Relaxed surfaces of Y3PN4O (I4/mcm)

Miller indices refer to the conventional cell with roughly a = 6.3 Å, c = 10.4 Å. A slab's termination, or an adsorbate's site, needn't be the most stable one. Unless it was free, the lattice is the bulk crystal's, which may come from another functional.

A (101) slab (32 N, 8 O, 8 P and 24 Y atoms), relaxed in r2SCAN:
72
Lattice="6.9431 0 0 -1.1169 11.3076 0 0 0 26.2019" pbc="T T F"
N 5.361 6.241 7.999
O -1.061 11.082 7.977
N 2.817 0.558 8.147
Y 0.631 1.738 8.51
Y 3.488 7.551 8.546
N 0.961 7.491 8.61
N 5.13 2.043 8.808
P -0.655 7.195 8.94
P 3.522 1.691 9.035
Y 0.575 9.983 8.95
N 2.618 3.137 9.084
Y 4.849 4.383 9.247
N 5.394 8.594 9.235
Y 4.191 10.794 9.24
Y 1.382 5.04 9.492
O 2.735 9.252 9.968
O -0.098 3.653 10.193
N 3.395 6.237 10.322
N -0.498 6.458 10.427
N 0.666 0.881 10.603
N 3.596 1.052 10.578
Y 1.458 7.678 11.243
Y 5.573 1.962 11.318
N 0.237 9.621 11.411
N 4.259 3.918 11.536
P 3.435 5.328 11.731
Y 5.074 8.171 11.657
P -0.56 11.022 11.747
Y 2.131 2.456 11.753
N 4.761 10.744 11.821
N 1.821 5.108 11.912
Y 2.492 10.728 12.112
Y -0.445 5.072 12.166
N 4.229 5.988 12.991
O -0.035 7.214 13.006
N 2.721 8.456 13.05
N 1.309 0.2 13.152
O 4.065 1.441 13.196
N -0.199 2.667 13.211
Y 4.475 3.584 14.036
Y 0.421 9.236 14.089
N 2.209 3.547 14.289
Y 1.899 6.2 14.449
N 5.095 9.219 14.381
Y 5.899 0.485 14.544
P 0.595 3.328 14.471
P 3.473 8.941 14.454
N -0.229 4.738 14.666
N 2.676 10.343 14.791
Y 5.4 6.694 14.883
Y 2.571 0.977 14.958
N 0.434 7.604 15.624
N 3.364 7.775 15.599
N 4.528 2.198 15.775
N 0.635 2.419 15.88
O 4.128 5.003 16.009
O 0.178 10.712 16.234
Y 2.648 3.615 16.71
N 5.579 0.062 16.967
Y 6.124 4.272 16.955
Y 5.665 9.169 16.962
N 1.412 5.519 17.118
P 0.508 6.965 17.166
P 4.685 1.461 17.262
Y 2.338 9.98 17.252
N 5.843 6.613 17.394
N 3.069 1.164 17.592
Y 0.542 1.105 17.656
Y 3.399 6.917 17.692
N 1.213 8.098 18.055
N 5.612 2.415 18.203
O 3.975 8.882 18.225

A (101) slab (32 N, 8 O, 8 P and 24 Y atoms), relaxed in r2SCAN:
72
Lattice="6.9431 0 0 -1.1169 11.3076 0 0 0 26.3109" pbc="T T F"
O 3.047 1.892 7.912
N 5.09 11.112 7.889
N -0.29 5.266 8.1
Y 1.304 0.617 8.396
Y 4.543 6.051 8.685
N 3.072 7.953 8.692
Y 4.963 1.334 8.835
N 0.148 2.531 8.863
N 0.771 9.476 8.895
P 6.437 4.005 9.114
P 2.298 9.253 9.158
Y 5.297 9.533 9.185
Y 2.528 3.408 9.42
N 4.786 3.901 9.361
Y 0.89 6.653 9.369
O 2.765 5.672 10.164
N 3.096 10.016 10.312
N 2.581 1.164 10.523
N 5.575 6.888 10.46
N 0.226 4.418 10.551
O -0.973 11.19 10.571
Y 0.433 2.091 11.371
Y 3.412 7.736 11.387
N 5.097 1.94 11.529
N 1.01 7.76 11.513
Y 0.861 10.422 11.744
P 3.473 1.774 11.755
Y 5.031 4.506 11.829
P -0.591 7.499 11.809
N 2.746 3.234 11.957
N 5.466 8.818 12.125
Y 4.365 10.816 12.174
Y 1.499 5.063 12.257
N 3.457 0.775 13.066
N -0.534 6.471 13.111
O 2.908 9.248 13.11
N 0.573 0.726 13.245
O 0.005 3.561 13.201
N 3.447 6.338 13.2
Y 5.491 1.992 14.137
Y 1.415 7.745 14.053
N 4.391 3.99 14.186
N 0.167 9.575 14.354
P 3.504 5.31 14.502
Y 4.826 8.302 14.482
Y 2.052 2.387 14.567
P -0.56 11.034 14.556
N 1.903 5.048 14.798
N 4.76 10.869 14.782
Y -0.499 5.072 14.924
Y 2.48 10.718 14.939
O 3.886 1.619 15.74
N 1.449 0.337 15.788
N 2.688 8.391 15.76
N 4.281 5.921 15.851
N -0.182 2.793 15.999
O 0.148 7.137 16.146
Y 2.023 6.156 16.942
Y 0.385 9.4 16.891
N 5.07 8.908 16.95
Y 4.559 3.275 17.126
P 0.616 3.555 17.153
P 3.419 8.804 17.197
N 2.142 3.333 17.416
N 2.765 10.277 17.448
Y 6.01 0.167 17.476
N -0.159 4.856 17.619
Y 5.314 6.757 17.626
Y 2.726 0.883 17.915
N 3.204 7.543 18.211
N 4.766 1.697 18.422
O -0.134 10.917 18.399

A (112) slab (24 N, 6 O, 6 P and 18 Y atoms), relaxed in r2SCAN:
54
Lattice="6.9431 0 0 0 8.9946 0 0 0 25.579" pbc="T T F"
N 5.979 1.534 7.76
P 0.473 2.138 7.969
O 4.209 4.399 7.961
N 1.701 1.145 8.235
Y 3.894 2.351 8.171
N 0.849 3.625 8.381
Y 5.988 5.034 9.204
Y 2.518 5.136 9.297
N 0.733 6.783 9.28
N 4.576 6.971 9.411
Y 2.517 8.297 9.39
Y 6.138 8.786 9.52
N 3.88 0.952 10.247
N 3.682 3.454 10.451
Y 1.571 2.282 10.607
N 6.219 2.215 10.768
O 1.133 0.031 11.032
P 4.607 2.217 11.033
P 4.576 6.814 11.065
O 1.249 4.508 11.225
N 2.988 6.805 11.399
N 5.428 5.506 11.612
Y 0.742 6.729 11.608
N 5.393 8.039 11.802
N 4.565 2.173 12.687
Y 6.603 0.705 12.789
Y 6.603 3.86 12.789
Y 3.132 4.439 12.789
Y 3.132 8.979 12.789
N 1.699 2.173 12.892
N 0.871 8.039 13.777
N 0.835 5.506 13.967
Y 5.522 6.729 13.971
N 3.276 6.805 14.18
O 5.014 4.508 14.354
O 5.131 0.031 14.547
P 1.657 2.217 14.546
P 1.688 6.814 14.514
N 0.045 2.215 14.811
Y 4.693 2.282 14.972
N 2.581 3.454 15.127
N 2.384 0.952 15.332
Y 0.126 8.786 16.059
N 1.688 6.971 16.168
Y 3.747 8.297 16.189
Y 3.746 5.136 16.282
N 5.53 6.783 16.299
Y 0.276 5.034 16.375
N 5.414 3.625 17.198
N 4.563 1.145 17.344
Y 2.37 2.351 17.408
P 5.791 2.138 17.61
O 2.055 4.399 17.618
N 0.284 1.534 17.819

A (111) slab (40 N, 10 O, 10 P and 30 Y atoms), relaxed in r2SCAN with the first 32 atoms held:
90
Lattice="8.9946 0 0 -4.4973 11.4956 0 0 0 25.6472" pbc="T T F"
N -2.249 7.883 11.032
N 2.249 2.022 11.296
N -0.981 5.458 11.379
N 5.478 5.458 11.379
Y 2.249 9.474 11.371
Y 0 0.675 11.789
Y 4.497 0.675 11.789
P -2.249 6.422 11.789
P 2.249 6.422 11.789
Y 6.746 3.371 12.206
N 0.981 7.386 12.199
N 3.517 7.386 12.199
N -2.249 10.823 12.281
N 2.249 4.962 12.546
O 0 3.109 12.824
O 4.497 3.109 12.824
Y -0.671 8.856 12.824
Y 5.168 8.856 12.824
N 6.746 1.255 13.101
Y 2.249 2.846 13.441
N -2.249 6.89 13.366
N 0.981 10.326 13.448
N 3.517 10.326 13.448
Y 0 5.543 13.858
Y 4.497 5.543 13.858
P -2.249 11.29 13.858
P 2.249 11.29 13.858
N 0.981 0.759 14.268
N 3.517 0.759 14.268
Y 2.249 8.239 14.276
N 6.746 4.195 14.351
N -2.249 9.83 14.616
P -2.177 8.131 8.061
N 7.035 1.052 8.164
Y 0.037 2.237 8.198
Y 2.298 4.948 8.203
N -0.928 9.078 8.223
N -1.91 6.617 8.281
N 5.392 8.778 8.253
O 0.049 4.455 8.446
O 4.413 5.182 8.744
Y 0.662 10.632 8.741
Y 3.822 10.395 8.77
N 2.27 2.884 8.893
N 2.203 8.845 9.142
Y 6.725 4.681 9.197
N 1.009 0.53 9.359
N 3.592 0.466 9.613
P 2.341 1.453 9.741
P 6.76 1.525 9.73
Y 4.439 7.219 9.832
Y 0.101 7.49 9.817
Y -2.249 10.078 10.098
N -0.934 2.469 10.23
N 5.571 2.547 10.189
N 2.136 5.956 10.178
N 6.677 0.09 10.511
Y 3.897 3.885 10.721
Y 0.669 3.999 10.83
O 0.008 9.663 10.776
O 4.485 9.797 10.799
Y -0.669 2.218 14.818
O 0.012 7.916 14.848
Y 5.097 2.332 14.926
O 4.489 8.05 14.871
N 2.317 6.128 15.136
N 0.934 3.748 15.418
N 6.859 0.262 15.469
N 3.424 3.67 15.458
Y -2.248 7.634 15.549
Y 4.396 10.223 15.83
Y 0.058 10.494 15.815
P 2.234 4.692 15.917
P 6.654 4.764 15.906
N 5.403 5.751 16.035
N -1.009 5.687 16.289
Y 2.269 1.537 16.45
N 2.295 8.868 16.506
N 6.724 3.333 16.754
O 4.582 1.035 16.903
Y 3.835 7.081 16.906
Y 0.676 7.318 16.877
O -0.049 1.763 17.201
Y 6.697 1.27 17.445
Y -0.037 3.98 17.449
N 5.425 8.635 17.424
N -0.894 8.935 17.394
N -2.588 11.096 17.366
N 1.96 5.165 17.484
P -2.32 9.582 17.586

A (100) slab (32 N, 8 O, 8 P and 24 Y atoms), relaxed in r2SCAN with the first 36 atoms held:
72
Lattice="6.3602 0 0 0 10.5793 0 0 0 28.969" pbc="T T F"
Y 2.064 0 11.779
Y 4.296 5.29 11.779
N 4.077 1.597 11.998
N 2.283 3.692 11.998
N 2.283 6.887 11.998
N 4.077 8.982 11.998
O 0 0 12.894
Y 0 2.645 12.894
P 3.18 2.645 12.894
O 0 5.29 12.894
Y 0 7.935 12.894
P 3.18 7.935 12.894
N 2.283 1.597 13.791
N 4.077 3.692 13.791
N 4.077 6.887 13.791
N 2.283 8.982 13.791
Y 4.296 0 14.01
Y 2.064 5.29 14.01
Y 1.116 0 14.959
Y 5.244 5.29 14.959
N 5.463 1.597 15.178
N 0.897 3.692 15.178
N 0.897 6.887 15.178
N 5.463 8.982 15.178
O 3.18 0 16.075
P 0 2.645 16.075
Y 3.18 2.645 16.075
O 3.18 5.29 16.075
P 0 7.935 16.075
Y 3.18 7.935 16.075
N 0.897 1.597 16.971
N 5.463 3.692 16.971
N 5.463 6.887 16.971
N 0.897 8.982 16.971
Y 5.244 0 17.19
Y 1.116 5.29 17.19
Y 4.363 0 7.982
Y 1.997 5.29 7.982
N 5.234 1.769 8.847
N 1.126 3.521 8.847
N 1.126 7.058 8.847
N 5.234 8.811 8.847
O 3.183 0 9.642
O 3.177 5.29 9.642
P 0 2.645 9.717
P 0 7.935 9.717
Y 3.18 2.645 10.011
Y 3.18 7.935 10.011
N 0.81 1.593 10.685
N 5.55 3.697 10.685
N 5.55 6.883 10.685
N 0.81 8.986 10.685
Y 5.408 0 10.821
Y 0.952 5.29 10.821
Y 2.228 0 18.148
Y 4.132 5.29 18.148
N 3.99 1.593 18.284
N 2.37 3.697 18.284
N 2.37 6.883 18.284
N 3.99 8.986 18.284
Y 0 2.645 18.958
Y 0 7.935 18.958
O 0.003 0 19.327
P 3.18 2.645 19.252
O 6.358 5.29 19.327
P 3.18 7.935 19.252
N 2.054 1.769 20.122
N 4.306 3.521 20.122
N 4.306 7.058 20.122
N 2.054 8.811 20.122
Y 1.183 0 20.987
Y 5.177 5.29 20.987
